Relaxed crystal structures

Rb2Ca(SeO3)2 (R-3m), relaxed in r2SCAN:
{"group": "R-3m", "cell": {"a": 5.832, "c": 19.767}, "sites": [["Rb", "6c", 0, 0, 0.197], ["Ca", "3a", 0, 0, 0], ["Se", "6c", 0, 0, 0.3746], ["O", "18h", 0.1532, 0.8468, 0.5901]]}

Ba2Cd(BO3)2 (R-3m), relaxed in r2SCAN:
{"group": "R-3m", "cell": {"a": 5.466, "c": 17.327}, "sites": [["Ba", "6c", 0, 0, 0.2209], ["Cd", "3a", 0, 0, 0], ["B", "6c", 0, 0, 0.4165], ["O", "18h", 0.1462, 0.8538, 0.5829]]}

Tl2Hf(BO3)2 (R-3m), relaxed in r2SCAN:
{"group": "R-3m", "cell": {"a": 5.284, "c": 19.631}, "sites": [["Tl", "6c", 0, 0, 0.2136], ["Hf", "3a", 0, 0, 0], ["B", "6c", 0, 0, 0.3943], ["O", "18h", 0.1501, 0.8499, 0.6046]]}

Ba2Be2HfO6 (R-3m), relaxed in HSE06:
{"group": "R-3m", "cell": {"a": 5.532, "c": 16.633}, "sites": [["Ba", "6c", 0, 0, 0.2221], ["Hf", "3a", 0, 0, 0], ["Be", "6c", 0, 0, 0.4127], ["O", "18h", 0.1606, 0.8394, 0.5904]]}

Ba2Be2HfO6 (Immm), relaxed in r2SCAN:
{"group": "Immm", "cell": {"a": 6.833, "b": 5.656, "c": 7.061}, "sites": [["Ba", "4j", 0.5, 0, 0.2278], ["Hf", "2a", 0, 0, 0], ["Be", "4f", 0.3433, 0.5, 0], ["O", "4i", 0, 0, 0.3138], ["O", "8n", 0.2122, 0.2598, 0]]}

Ba2Be2HfO6 (C222), relaxed in r2SCAN:
{"group": "C222", "cell": {"a": 4.222, "b": 17.379, "c": 4.156}, "sites": [["Ba", "4h", 0, 0.3781, 0.5], ["Hf", "2a", 0, 0, 0], ["Be", "4g", 0, 0.2077, 0], ["O", "2b", 0, 0.5, 0], ["O", "2d", 0, 0, 0.5], ["O", "4g", 0, 0.1191, 0], ["O", "4k", 0.25, 0.25, 0.1986]]}

Ba2Be2SnO6 (R-3m), relaxed in r2SCAN:
{"group": "R-3m", "cell": {"a": 5.513, "c": 16.535}, "sites": [["Ba", "6c", 0, 0, 0.2218], ["Sn", "3a", 0, 0, 0], ["Be", "6c", 0, 0, 0.4101], ["O", "18h", 0.1617, 0.8383, 0.5903]]}
